Relaxed structures from a DFT study of La on Hf's site in a stack of monoclinic HfO2(010) between TiN(001) electrodes

They can include metastable forms and reference structures, such as a clean host or a free molecule. Learned potentials proposed many of the starting structures, and made any amorphous part.

A periodic cell (Hf55LaN60O112Ti60), relaxed in r2SCAN:
288
Lattice="10.59 0 0 3.6134 10.0883 0 0.1023 0.1834 29.9502" pbc="T T T"
Ti 7.382 0.636 0.041
Ti 3.295 1.362 0.014
Ti 5.707 3.153 0.045
Ti 8.031 4.879 0.011
N 5.961 5.283 0
N 12.423 6.135 0.014
Ti 6.282 7.388 0.011
Ti 8.652 9.081 0.003
N 6.58 9.458 0.008
N 9.417 0.224 0.054
N 5.311 1.067 0.053
Ti 9.703 2.341 0.061
Ti 1.483 4.092 0.056
N 10.714 8.645 0.057
Ti 4.479 9.82 0.058
Ti 12.699 8.23 0.152
Ti 9.433 0.257 2.143
N 7.382 0.659 2.123
Ti 5.321 1.063 2.14
N 3.269 1.486 2.071
Ti 1.214 1.907 2.079
N 9.751 2.349 2.106
Ti 7.701 2.772 2.108
N 5.642 3.176 2.086
Ti 3.583 3.609 2.054
N 1.527 4.011 2.103
Ti 10.071 4.459 2.098
N 8.01 4.865 2.086
Ti 5.955 5.283 2.095
N 3.899 5.696 2.083
Ti 12.425 6.101 2.13
N 10.375 6.544 2.113
Ti 8.32 6.96 2.096
N 6.273 7.368 2.086
Ti 4.225 7.779 2.076
N 12.741 8.221 2.119
N 8.627 9.056 2.116
Ti 6.585 9.464 2.117
N 4.516 9.892 2.104
Ti 10.661 8.635 2.156
N 9.438 0.236 4.22
Ti 7.389 0.662 4.241
N 5.327 1.077 4.219
Ti 3.268 1.5 4.199
N 1.219 1.912 4.189
Ti 9.756 2.342 4.207
N 7.695 2.762 4.212
Ti 5.636 3.189 4.166
N 3.586 3.589 4.199
Ti 1.531 4.017 4.205
N 10.064 4.441 4.228
Ti 8.01 4.862 4.223
N 5.952 5.27 4.204
Ti 3.901 5.683 4.226
N 12.433 6.116 4.234
N 8.321 6.957 4.227
Ti 6.262 7.363 4.216
N 4.209 7.79 4.195
Ti 12.742 8.218 4.233
Ti 8.636 9.042 4.241
N 6.574 9.473 4.215
Ti 4.517 9.893 4.2
Ti 10.37 6.539 4.259
N 10.686 8.645 4.251
Ti 9.456 0.244 6.305
N 7.391 0.664 6.346
Ti 5.332 1.103 6.294
N 3.275 1.484 6.304
Ti 1.238 1.926 6.286
N 9.752 2.337 6.311
Ti 7.673 2.771 6.313
N 5.633 3.174 6.342
Ti 3.593 3.572 6.328
N 1.536 4.012 6.328
N 8.001 4.853 6.327
Ti 5.938 5.241 6.312
N 3.893 5.682 6.33
N 10.378 6.539 6.343
N 6.261 7.357 6.313
Ti 4.21 7.78 6.307
N 12.746 8.225 6.324
N 8.632 9.067 6.334
Ti 6.577 9.465 6.317
N 4.524 9.894 6.304
Ti 10.063 4.434 6.37
Ti 12.43 6.112 6.352
Ti 8.327 6.947 6.371
Ti 10.678 8.648 6.372
Ti 8.609 9.134 8.348
N 9.47 0.241 8.438
Ti 7.395 0.781 8.402
N 5.351 1.081 8.402
Ti 3.282 1.462 8.376
N 1.237 1.915 8.373
Ti 9.804 2.272 8.363
N 7.679 2.767 8.418
Ti 1.515 3.992 8.376
Ti 7.934 4.773 8.371
Ti 3.905 5.663 8.397
Ti 10.418 6.533 8.369
Ti 6.194 7.335 8.354
N 4.209 7.786 8.387
Ti 12.821 8.282 8.365
Ti 4.519 9.907 8.362
N 3.557 3.55 8.464
N 5.936 5.253 8.472
N 12.44 6.159 8.532
N 8.346 6.95 8.522
N 10.672 8.681 8.538
N 6.566 9.407 8.48
N 10.03 4.431 8.553
Ti 5.609 3.15 8.682
O 3.38 1.089 10.333
O 4.502 9.889 10.449
O 7.737 0.641 10.524
O 9.915 2.232 10.463
O 5.492 3.385 10.539
O 3.854 5.615 10.511
O 6.374 7.267 10.482
O 11.891 4.391 10.564
O 7.953 4.928 10.573
O 12.651 8.366 10.563
O 10.43 6.664 10.665
Hf 8.352 6.897 10.691
O 8.579 8.952 10.682
Hf 10.639 8.962 10.715
Hf 9.91 4.124 10.791
Hf 6.385 9.419 10.814
Hf 12.616 6.32 10.868
Hf 9.705 0.337 11.206
La 3.146 3.044 11.278
Hf 5.73 5.262 11.338
O 5.271 6.72 12.644
O 1.523 2.307 12.767
O 9.697 4.2 12.822
O 12.621 6.104 12.846
O 10.964 9.003 12.793
O 4.39 1.615 12.944
O 4.246 4.317 12.945
O 6.807 4.284 12.921
O 8.516 6.823 12.85
O 3.332 9.141 12.896
O 6.299 9.334 12.864
O 9.232 1.386 12.956
Hf 4.8 8.095 13.842
Hf 10.671 2.689 13.895
Hf 5.473 3.024 13.924
Hf 9.865 7.852 14.008
Hf 8.241 5.043 14.163
Hf 3.739 0.314 14.302
Hf 2.937 5.196 14.349
Hf 12.657 9.973 14.331
O 9.988 6.146 14.931
O 10.644 1.054 15.092
O 5.452 1.263 15.123
O 4.496 6.308 15.073
O 1.494 3.826 15.216
O 8.566 8.863 15.172
O 6.829 3.789 15.397
O 9.411 3.763 15.426
O 11.218 8.761 15.406
O 5.962 8.888 15.405
O 4.203 3.751 15.452
O 3.301 8.724 15.495
O 7.292 6.278 15.612
O 8.113 1.175 15.718
O 2.735 1.283 15.681
O 12.564 6.223 15.829
Hf 10.88 5.12 16.44
Hf 5.589 5.209 16.417
Hf 6.446 0.167 16.451
Hf 4.704 10.178 16.511
Hf 7.307 7.932 16.839
Hf 2.87 2.923 16.898
Hf 8.163 2.894 16.884
Hf 12.609 7.909 16.943
O 6.485 1.826 17.625
O 1.16 1.855 17.57
O 5.637 6.906 17.559
O 10.857 6.862 17.564
O 8.74 9.301 17.822
O 4.311 4.312 17.929
O 9.597 4.271 17.93
O 1.66 4.293 17.969
O 6.948 4.306 17.99
O 3.456 9.328 17.977
O 6.115 9.341 17.999
O 11.392 9.321 18.032
O 3.814 1.844 18.32
O 8.235 6.875 18.335
O 9.094 1.824 18.357
O 2.955 6.88 18.403
Hf 5.538 2.926 19.039
Hf 10.809 2.9 19.04
Hf 9.953 7.935 19.02
Hf 4.689 7.937 19.061
Hf 2.956 5.144 19.48
Hf 8.233 5.136 19.465
Hf 7.391 10.206 19.45
Hf 12.669 10.201 19.482
O 10.789 1.172 20.131
O 4.684 6.198 20.135
O 9.96 6.212 20.141
O 5.503 1.179 20.151
O 1.527 3.77 20.478
O 6.826 3.753 20.504
O 5.952 8.826 20.493
O 11.237 8.803 20.53
O 9.457 3.749 20.584
O 4.18 3.765 20.601
O 3.31 8.812 20.591
O 8.598 8.822 20.555
O 2.864 1.168 20.915
O 7.297 6.214 20.91
O 8.15 1.163 20.984
O 12.639 6.212 20.967
Hf 6.417 0.135 21.63
Hf 1.113 0.162 21.609
Hf 5.613 5.15 21.627
Hf 10.894 5.153 21.594
Hf 7.309 7.928 22.013
Hf 12.621 7.949 22.046
Hf 2.899 2.859 22.064
Hf 8.223 2.865 22.127
O 1.16 1.879 22.704
O 5.579 6.895 22.726
O 6.465 1.805 22.848
O 10.929 6.84 22.768
O 1.75 4.272 23.11
O 4.32 4.293 23.128
O 6.943 4.258 23.12
O 9.608 4.357 23.051
O 11.403 9.317 23.143
O 3.444 9.412 23.077
O 6.121 9.353 23.092
O 8.726 9.352 23.104
O 8.25 6.87 23.447
O 3.741 1.838 23.614
O 9.274 1.839 23.555
O 2.951 6.974 23.605
Hf 10.883 3.057 24.22
Hf 9.94 7.914 24.181
Hf 4.707 8.117 24.177
Hf 5.467 2.908 24.284
Hf 3.001 5.222 24.558
Hf 8.174 5.159 24.606
Hf 7.338 10.082 24.647
Hf 12.618 10.114 24.665
O 5.193 1.257 25.543
O 11.858 4.798 25.472
O 4.734 6.56 25.539
O 0.906 1.83 25.636
O 9.369 3.78 25.64
O 6.796 3.927 25.615
O 9.621 6.353 25.59
O 8.554 8.723 25.605
O 11.15 8.884 25.587
O 5.862 9.067 25.631
O 4.133 3.961 25.726
O 3.293 8.866 25.707
O 7.96 1.36 25.761
Hf 10 10.154 26.63
Hf 6.033 5.432 26.93
Hf 10.523 4.859 27.055
Hf 7.913 2.86 27.219
Hf 8.495 7.27 27.241
Hf 4.557 8.121 27.23
Hf 1.162 1.818 27.619
O 8.134 5.061 27.737
O 3.188 1.802 27.792
Hf 3.719 3.73 27.768
O 4.115 5.913 27.849
O 6.434 7.361 27.758
O 9.879 2.787 27.882
O 5.836 3.499 27.885
O 1.644 4.023 27.879
O 10.391 6.654 27.928
O 4.5 9.984 27.936
O 8.905 9.157 27.988
O 7.347 1.068 28.056
N 4.283 7.982 29.745
N 1.292 2.053 29.885
N 7.811 2.964 29.885
N 3.692 3.776 29.882
N 10.169 4.642 29.928
Ti 3.994 5.967 29.936
Ti 10.503 6.743 29.934
N 8.422 7.145 29.861

A periodic cell (Hf55LaN60O112Ti60), relaxed in r2SCAN:
288
Lattice="10.59 0 0 3.6134 10.0883 0 0.1023 0.1834 29.9502" pbc="T T T"
Ti 7.379 0.648 0.043
Ti 3.293 1.374 0.015
Ti 5.705 3.165 0.046
Ti 8.029 4.888 0.011
N 5.959 5.294 0.002
N 12.42 6.147 0.015
Ti 6.281 7.397 0.011
Ti 8.649 9.091 0.002
N 6.577 9.468 0.009
N 9.415 0.235 0.056
N 5.308 1.078 0.056
Ti 9.701 2.352 0.063
Ti 1.481 4.103 0.057
N 10.711 8.656 0.057
Ti 4.477 9.829 0.059
Ti 12.696 8.243 0.153
Ti 9.43 0.271 2.144
N 7.379 0.672 2.125
Ti 5.318 1.077 2.141
N 3.267 1.5 2.073
Ti 1.212 1.919 2.081
N 9.748 2.362 2.108
Ti 7.699 2.785 2.11
N 5.64 3.189 2.088
Ti 3.58 3.622 2.055
N 1.525 4.025 2.104
Ti 10.068 4.472 2.099
N 8.008 4.878 2.087
Ti 5.953 5.295 2.097
N 3.896 5.709 2.084
Ti 12.422 6.113 2.131
N 10.373 6.557 2.114
Ti 8.318 6.972 2.096
N 6.271 7.381 2.085
Ti 4.223 7.792 2.077
N 12.738 8.234 2.119
N 8.624 9.069 2.116
Ti 6.583 9.477 2.118
N 4.513 9.905 2.105
Ti 10.658 8.648 2.156
N 9.435 0.251 4.221
Ti 7.386 0.677 4.243
N 5.324 1.092 4.22
Ti 3.265 1.516 4.199
N 1.216 1.928 4.191
Ti 9.754 2.357 4.208
N 7.692 2.777 4.214
Ti 5.633 3.204 4.169
N 3.583 3.604 4.201
Ti 1.528 4.033 4.206
N 10.061 4.457 4.229
Ti 8.007 4.876 4.224
N 5.95 5.286 4.204
Ti 3.898 5.698 4.226
N 12.43 6.132 4.234
N 8.318 6.972 4.226
Ti 6.26 7.378 4.213
N 4.206 7.806 4.194
Ti 12.738 8.235 4.232
Ti 8.633 9.057 4.241
N 6.571 9.488 4.213
Ti 4.514 9.909 4.201
Ti 10.368 6.555 4.258
N 10.682 8.66 4.251
Ti 9.452 0.263 6.307
N 7.388 0.682 6.348
Ti 5.329 1.119 6.295
N 3.272 1.503 6.304
Ti 1.235 1.945 6.286
N 9.75 2.355 6.314
Ti 7.672 2.788 6.316
N 5.63 3.191 6.344
Ti 3.587 3.592 6.332
N 1.533 4.032 6.328
N 7.998 4.871 6.328
Ti 5.935 5.259 6.31
N 3.89 5.701 6.332
N 10.375 6.557 6.344
N 6.258 7.375 6.309
Ti 4.208 7.797 6.304
N 12.744 8.243 6.323
N 8.629 9.085 6.332
Ti 6.574 9.485 6.314
N 4.52 9.912 6.303
Ti 10.061 4.452 6.373
Ti 12.427 6.131 6.35
Ti 8.323 6.964 6.37
Ti 10.675 8.665 6.371
Ti 8.601 9.154 8.344
N 9.469 0.26 8.447
Ti 7.391 0.8 8.403
N 5.344 1.099 8.406
Ti 3.274 1.476 8.375
N 1.235 1.935 8.368
Ti 9.806 2.292 8.368
N 7.679 2.786 8.423
Ti 1.513 4.02 8.376
Ti 7.926 4.795 8.371
Ti 3.907 5.692 8.399
Ti 10.414 6.553 8.371
Ti 6.193 7.36 8.353
N 4.205 7.808 8.385
Ti 12.817 8.297 8.362
Ti 4.52 9.922 8.357
N 3.552 3.574 8.47
N 5.932 5.274 8.461
N 12.438 6.18 8.529
N 8.341 6.97 8.523
N 10.665 8.701 8.535
N 6.564 9.432 8.473
N 10.025 4.45 8.554
Ti 5.605 3.166 8.665
O 3.336 1.116 10.347
O 4.504 9.911 10.449
O 7.73 0.664 10.524
O 9.962 2.248 10.48
O 5.49 3.385 10.529
O 3.871 5.672 10.541
O 6.356 7.302 10.455
O 12.638 8.383 10.542
O 11.892 4.418 10.557
O 7.938 4.95 10.577
O 10.419 6.685 10.658
Hf 8.332 6.918 10.694
O 8.565 8.977 10.689
Hf 10.625 8.982 10.712
Hf 9.905 4.15 10.783
Hf 6.384 9.428 10.831
Hf 12.611 6.347 10.881
Hf 9.699 0.325 11.176
La 3.182 3.098 11.245
Hf 5.743 5.251 11.376
O 5.63 6.703 12.746
O 9.658 4.202 12.809
O 8.568 6.827 12.843
O 10.976 9.029 12.775
O 9.416 1.394 12.929
O 6.846 4.167 12.899
O 4.318 4.39 12.897
O 12.645 6.236 12.857
O 3.355 9.066 12.881
O 6.26 9.407 12.864
O 4.232 1.666 12.991
O 1.761 3.338 13.138
Hf 5.457 3.005 13.918
Hf 4.813 7.998 13.867
Hf 10.674 2.81 13.979
Hf 9.935 7.82 14.003
Hf 8.195 5.051 14.135
Hf 2.762 4.986 14.239
Hf 3.772 0.262 14.327
Hf 12.748 9.969 14.313
O 9.982 6.105 14.939
O 10.784 1.048 15.009
O 5.562 1.179 15
O 4.427 6.228 15
O 8.614 8.803 15.181
O 4.141 3.687 15.411
O 9.374 3.728 15.379
O 6.782 3.784 15.401
O 11.284 8.737 15.378
O 5.981 8.845 15.38
O 1.401 3.737 15.495
O 3.339 8.73 15.507
O 7.263 6.256 15.598
O 8.186 1.15 15.723
O 2.816 1.224 15.746
O 12.556 6.153 15.796
Hf 6.493 0.123 16.427
Hf 5.513 5.211 16.366
Hf 10.847 5.133 16.499
Hf 4.738 10.159 16.514
Hf 7.321 7.896 16.835
Hf 2.842 2.92 16.925
Hf 8.134 2.877 16.881
Hf 12.639 7.854 16.913
O 5.617 6.892 17.528
O 1.157 1.812 17.602
O 6.459 1.805 17.574
O 10.876 6.867 17.575
O 8.761 9.284 17.81
O 9.566 4.243 17.921
O 4.286 4.293 17.905
O 6.927 4.28 18.001
O 3.474 9.306 17.978
O 6.137 9.308 17.989
O 11.416 9.298 18.01
O 1.629 4.283 18.057
O 8.24 6.851 18.326
O 3.806 1.836 18.357
O 9.072 1.815 18.368
O 2.963 6.851 18.398
Hf 5.533 2.911 19.024
Hf 9.959 7.932 19.026
Hf 10.799 2.881 19.056
Hf 4.695 7.916 19.057
Hf 7.399 10.193 19.446
Hf 2.95 5.125 19.498
Hf 8.218 5.113 19.464
Hf 12.675 10.178 19.471
O 5.526 1.157 20.132
O 10.788 1.153 20.137
O 4.692 6.178 20.132
O 9.96 6.194 20.132
O 1.52 3.74 20.521
O 6.82 3.732 20.511
O 5.955 8.81 20.488
O 11.243 8.791 20.522
O 4.181 3.745 20.597
O 9.45 3.736 20.584
O 3.315 8.789 20.591
O 8.605 8.805 20.555
O 2.879 1.143 20.931
O 7.298 6.199 20.912
O 8.16 1.141 20.991
O 12.638 6.197 20.974
Hf 1.118 0.145 21.61
Hf 5.613 5.133 21.626
Hf 10.887 5.143 21.596
Hf 10.035 10.213 21.629
Hf 7.309 7.916 22.011
Hf 12.624 7.94 22.048
Hf 2.894 2.844 22.066
Hf 8.219 2.848 22.125
O 1.162 1.857 22.714
O 5.579 6.882 22.726
O 6.46 1.794 22.846
O 10.929 6.831 22.77
O 6.941 4.245 23.125
O 1.747 4.256 23.124
O 4.316 4.281 23.125
O 9.604 4.346 23.052
O 6.124 9.337 23.094
O 8.727 9.343 23.104
O 11.405 9.305 23.142
O 3.445 9.4 23.078
O 8.251 6.861 23.447
O 3.739 1.829 23.626
O 9.273 1.828 23.559
O 2.951 6.965 23.608
Hf 10.88 3.044 24.221
Hf 9.94 7.907 24.18
Hf 4.709 8.105 24.177
Hf 5.464 2.901 24.285
Hf 2.996 5.212 24.558
Hf 8.173 5.151 24.604
Hf 7.34 10.075 24.646
Hf 12.619 10.104 24.665
O 5.198 1.251 25.545
O 11.859 4.803 25.481
O 4.739 6.556 25.541
O 0.904 1.829 25.642
O 9.369 3.776 25.642
O 6.796 3.921 25.619
O 9.618 6.348 25.592
O 8.556 8.717 25.607
O 11.15 8.877 25.587
O 5.861 9.064 25.633
O 4.136 3.96 25.729
O 3.294 8.859 25.708
O 7.969 1.352 25.769
Hf 10.003 10.15 26.631
Hf 6.032 5.433 26.93
Hf 10.522 4.864 27.055
Hf 7.913 2.861 27.219
Hf 8.492 7.271 27.241
Hf 4.559 8.125 27.228
Hf 1.161 1.824 27.623
O 8.132 5.064 27.74
O 3.187 1.81 27.798
Hf 3.716 3.738 27.768
O 6.434 7.363 27.76
O 9.878 2.792 27.887
O 5.833 3.505 27.889
O 1.642 4.03 27.884
O 4.112 5.921 27.851
O 10.389 6.66 27.929
O 4.498 9.989 27.938
O 8.901 9.161 27.988
O 7.34 1.074 28.06
N 4.281 7.992 29.748
N 1.289 2.063 29.888
N 7.809 2.974 29.888
N 3.69 3.788 29.885
N 10.167 4.652 29.93
Ti 3.991 5.978 29.937
Ti 10.5 6.753 29.933
N 8.42 7.154 29.864
